Relaxed crystal structures

Y2AuTe (Cmcm), relaxed in r2SCAN:
{"group": "Cmcm", "cell": {"a": 4.058, "b": 23.592, "c": 4.471}, "sites": [["Y", "4c", 0, 0.0597, 0.25], ["Y", "4c", 0, 0.3326, 0.25], ["Au", "4c", 0, 0.4567, 0.25], ["Te", "4c", 0, 0.194, 0.25]]}

CsY3Cu2Te6 (C2/m), relaxed in r2SCAN:
{"group": "C2/m", "cell": {"a": 18.793, "b": 4.314, "c": 10.791, "beta": 115}, "sites": [["Cs", "2a", 0, 0, 0], ["Y", "2c", 0, 0, 0.5], ["Y", "4i", 0.2851, 0, 0.362], ["Cu", "4i", 0.2703, 0, 0.0784], ["Te", "4i", 0.1382, 0, 0.4181], ["Te", "4i", 0.2982, 0, 0.8636], ["Te", "4i", 0.421, 0, 0.2808]]}
